Relaxed structures: amorphous SiO2/HfO2 with an oxide layer of 50% Ac and 50% Ga

Each slab has the added oxide between SiO2 below and HfO2 above. Learned potentials melted, quenched and relaxed it. DFT then relaxed only its middle, for up to 12 steps.

A slab (Ac4Ga4Hf24O108Si24), relaxed in r2SCAN:
164
Lattice="10.5 0 0 0 10.5 0 0 0 29" pbc="T T F"
O 7.371 4.934 5.184
O 4.651 5.591 5.156
O 1.428 1.684 5.431
O 9.384 2.866 5.426
O 2.756 3.813 5.392
O 6.246 7.569 5.37
O 9.777 0.232 5.695
Si 6.162 5.963 5.673
O 4.251 1.66 5.858
Si 10.389 1.69 5.999
O 6.855 2.518 6.035
Si 8.045 3.649 6.012
Si 3.29 5.213 5.974
O 2.093 6.323 5.987
O 6.211 10.37 5.997
Si 2.782 2.344 6.08
O 8.3 8.687 6.144
O 0.492 8.458 6.334
Si 6.706 8.83 6.316
Si 5.757 1.38 6.471
Si 9.676 9.382 6.579
Si 1.117 7.121 7.025
O 6.214 5.723 7.278
O 8.59 4.231 7.452
O 3.717 4.89 7.505
O 10.267 6.33 7.511
O 10.495 1.789 7.631
O 2.528 2.356 7.698
O 6.161 8.542 7.813
O 5.701 1.542 8.084
O 9.468 9.701 8.15
O 0.676 4.146 8.316
Si 9.78 4.975 8.277
Si 5.046 5.304 8.31
O 2.06 7.514 8.296
Si 1.121 2.605 8.473
O 7.962 2.238 9.006
O 5.726 4 9.04
Si 6.378 2.516 9.14
O 4.92 6.635 9.242
Si 5.891 7.992 9.337
O 9.161 5.115 9.747
Si 9.986 9.671 9.677
Si 1.579 7.532 9.861
O 0.793 0.039 9.984
O 1.405 2.417 10.047
O 0 8.104 10.064
O 4.997 9.149 10.116
O 7.188 7.737 10.214
O 1.76 6.062 10.53
Ga 8.25 1.455 10.609
O 2.503 8.539 10.659
O 8.796 10.224 10.653
O 3.222 0.535 10.815
O 6.193 2.184 10.771
Si 1.667 1.069 10.927
O 4.035 4.531 10.933
Si 3.731 9.514 11.016
Si 8.728 4.434 11.169
O 7.178 4.854 11.422
O 9.039 2.838 11.488
Ga 5.643 3.889 11.473
Si 2.842 5.403 11.561
Ac 8.601 7.457 12.073
O 9.654 5.221 12.208
O 3.528 6.613 12.422
O 1.281 1.284 12.45
O 2.13 4.405 12.645
O 3.918 9.227 12.644
O 5.262 3.672 13.369
Si 3.286 7.888 13.377
O 9.314 9.162 13.507
Ac 10.468 3.29 13.678
O 1.72 8.219 13.711
Ga 3.417 3.889 13.859
O 7.929 3.92 14.093
Si 6.44 3.506 14.595
O 10.155 0.961 14.723
O 9.84 6.251 14.682
Ac 2.094 0.242 14.829
O 4.068 7.679 14.791
Si 9.36 10.069 14.813
O 2.76 2.56 14.896
O 3.279 5.237 15.089
Ga 0.576 7.492 15.055
O 6.287 2.008 15.176
O 7.902 10.187 15.533
Hf 8.274 5.351 15.696
O 7.556 7.201 15.669
O 6.238 4.577 15.781
Si 3.387 6.662 15.893
O 10.361 9.134 15.895
O 9.867 3.865 16.06
O 1.879 7.102 16.269
O 3.156 9.712 16.667
Hf 6.891 1.083 16.829
Ac 3.645 3.738 17.072
Hf 7.647 8.556 17.05
O 4.2 6.24 17.238
O 6.042 9.741 17.279
O 1.197 0.752 17.677
O 5.019 1.482 17.78
O 8.581 5.375 17.752
O 7.946 2.437 17.905
O 1.403 4.898 17.946
O 8.615 10.414 17.94
Hf 10.103 4.091 17.969
Hf 0.144 9.532 18.059
O 9.261 7.987 18.25
Hf 4.223 9.801 18.218
O 6.777 7.426 18.489
O 5.277 4.046 18.842
O 1.374 8.274 18.876
O 4.255 8.105 19.149
Hf 5.108 6.319 19.175
O 3.03 2.795 19.285
Hf 1.605 6.402 19.344
Hf 8.635 1.306 19.402
O 10.313 2.639 19.353
Hf 8.398 6.563 19.414
Hf 1.59 1.496 19.477
Hf 5.019 2.285 19.617
O 10.361 0.076 19.905
O 3.32 0.304 19.853
O 6.717 0.866 19.897
O 10.253 5.604 19.858
O 3.297 5.607 19.957
O 6.843 5.515 20.058
O 1.55 1.48 21.584
O 5.044 1.479 21.578
O 8.553 1.482 21.576
O 1.55 6.729 21.58
O 5.048 6.73 21.58
O 8.551 6.733 21.577
O 1.548 4.207 21.773
O 5.045 4.208 21.769
O 8.547 4.21 21.77
O 1.55 9.456 21.771
O 5.046 9.458 21.776
O 8.55 9.462 21.772
Hf 3.298 0.076 22.069
Hf 6.798 0.075 22.063
Hf 10.301 0.078 22.064
Hf 3.297 5.327 22.065
Hf 6.797 5.327 22.063
Hf 10.297 5.327 22.063
Hf 1.548 2.743 23.165
Hf 5.046 2.741 23.159
Hf 8.547 2.74 23.158
Hf 1.548 7.991 23.163
Hf 5.048 7.991 23.164
Hf 8.549 7.994 23.16
O 3.299 1.453 23.538
O 6.799 1.452 23.529
O 10.298 1.452 23.535
O 3.297 6.702 23.535
O 6.799 6.702 23.532
O 10.298 6.704 23.532
O 3.298 3.894 23.591
O 6.795 3.891 23.585
O 10.295 3.893 23.589
O 3.296 9.143 23.596
O 6.798 9.143 23.588
O 10.299 9.145 23.589

A slab (Ac4Ga4Hf24O108Si24), relaxed in r2SCAN:
164
Lattice="10.5 0 0 0 10.5 0 0 0 29" pbc="T T F"
O 0.847 8.879 5.04
O 0.932 1.259 5.256
O 0.265 6.257 5.367
O 2.784 7.264 5.383
Si 1.23 7.497 5.811
Si 0.783 10.255 5.892
O 1.045 3.868 5.961
O 8.918 4.305 6.029
O 5.348 8.243 5.993
O 4.71 5.647 6.12
Si 4.135 7.156 6.24
Si 10.377 4.962 6.274
Si 1.398 2.364 6.385
O 9.794 10.191 6.488
O 8.168 1.87 6.611
O 2.973 2.084 6.687
O 4.761 0.127 6.777
O 6.418 3.913 6.808
O 2.071 10.156 6.91
Si 7.937 3.423 6.984
O 7.31 9.97 6.993
Si 5.804 9.42 7.061
Si 8.584 0.428 7.235
Si 3.33 0.616 7.316
Si 5.347 4.935 7.436
O 1.03 7.616 7.44
O 0.608 2.029 7.766
O 10.328 5.417 7.836
O 3.703 7.353 7.798
O 4.253 4.157 8.345
O 5.888 6.121 8.458
O 8.192 3.64 8.558
Si 0.256 6.779 8.605
O 5.713 8.797 8.565
O 9.165 0.664 8.757
O 3.46 0.611 8.924
Si 4.938 7.411 8.855
Si 10.45 1.627 9.187
O 9.407 7.357 9.285
O 5.534 2.219 9.607
Si 4.46 3.471 9.829
O 1.401 6.628 9.751
O 1.084 0.894 10.087
O 10.089 2.969 10.071
Si 8.628 3.704 10.086
Si 2.686 1.202 10.215
O 3.015 2.786 10.24
O 4.167 7.039 10.241
O 6.844 0.05 10.44
Si 6.497 1.618 10.746
O 8.586 5.243 10.693
Si 8.696 6.918 10.688
Si 2.584 7.02 10.793
O 7.261 7.762 10.796
O 7.736 2.662 10.95
O 5.021 4.402 10.973
O 2.507 8.573 11.283
Si 6.742 9.242 11.428
O 3.296 0.485 11.529
O 9.658 7.345 11.924
O 5.16 9.016 11.852
O 2.491 6.031 12.041
Si 3.584 9.499 12.079
O 5.758 1.57 12.188
O 7.692 9.568 12.677
Ac 5.269 5.863 12.816
Ga 9.214 8.714 13.074
O 1.76 2.351 13.359
Ac 0.997 4.99 13.612
Si 6.076 2.098 13.657
O 6.545 3.68 13.685
O 3.268 9.415 13.654
O 10.348 10.104 13.731
O 7.332 6.955 13.771
Ga 0.39 1.362 14.046
O 3.513 4.381 14.044
O 9.843 2.845 14.279
O 7.348 1.46 14.434
Ga 3.207 2.561 14.409
O 4.798 1.746 14.601
O 3.707 6.955 14.608
O 9.641 7.776 14.709
Hf 8.093 3.395 14.996
O 8.939 5.254 15.045
Si 8.306 6.768 15.006
Si 3.505 8.522 15.022
O 5.642 5.5 15.663
Hf 0.044 9.443 15.743
O 0.979 0.804 15.796
O 4.727 9.146 15.84
Hf 3.658 5.167 15.89
O 2.062 8.572 15.86
O 1.665 5.764 15.955
O 2.651 3.168 16.131
Ac 6.503 0.121 16.419
O 7.734 7.162 16.492
O 8.842 9.836 16.507
O 7.344 2.898 16.757
Hf 1.468 2.083 17.37
Hf 6.018 6.442 17.351
O 3.868 6.957 17.431
Hf 1.827 7.086 17.465
O 0.276 8.507 17.691
O 10.099 2.086 17.853
O 4.644 4.604 17.861
O 5.107 1.615 17.98
Hf 6.211 3.296 18.326
O 6.065 8.252 18.348
O 2.245 0.508 18.412
O 7.243 5.296 18.52
O 7.694 0.284 18.807
O 1.849 5.617 18.813
Ac 8.493 8.486 18.884
O 2.519 2.942 18.998
Ga 1.146 9.643 18.956
O 2.389 8.364 19.119
Hf 4.331 8.244 19.4
Hf 3.849 1.407 19.487
Hf 9.032 1.5 19.466
Hf 3.403 4.736 19.537
O 7.653 3.009 19.663
Hf 8.914 4.755 19.68
O 9.757 6.5 19.934
O 10.246 10.236 19.948
O 4.715 6.416 20.045
O 4.683 10.118 20.034
O 4.865 3.142 20.065
O 10.162 3.274 20.107
O 3.605 1.357 21.675
O 8.852 1.356 21.671
O 3.6 4.849 21.677
O 8.849 4.849 21.678
O 3.603 8.348 21.678
O 8.851 8.346 21.677
O 0.877 1.352 21.871
O 6.129 1.351 21.867
O 6.126 4.85 21.874
O 0.875 4.851 21.88
O 0.877 8.348 21.875
O 6.127 8.349 21.871
Hf 5.011 3.1 22.16
Hf 10.262 3.1 22.164
Hf 5.012 6.598 22.161
Hf 10.262 6.6 22.167
Hf 5.015 10.101 22.16
Hf 10.265 10.101 22.158
Hf 2.349 1.351 23.259
Hf 7.599 1.351 23.255
Hf 2.348 4.849 23.264
Hf 7.597 4.849 23.262
Hf 2.348 8.349 23.262
Hf 7.597 8.349 23.259
O 3.64 3.1 23.633
O 8.891 3.099 23.635
O 3.64 6.599 23.632
O 8.889 6.6 23.637
O 3.643 10.102 23.63
O 8.891 10.103 23.625
O 1.2 3.099 23.691
O 6.45 3.099 23.685
O 1.2 6.602 23.695
O 6.449 6.601 23.687
O 1.202 10.101 23.685
O 6.452 10.102 23.685
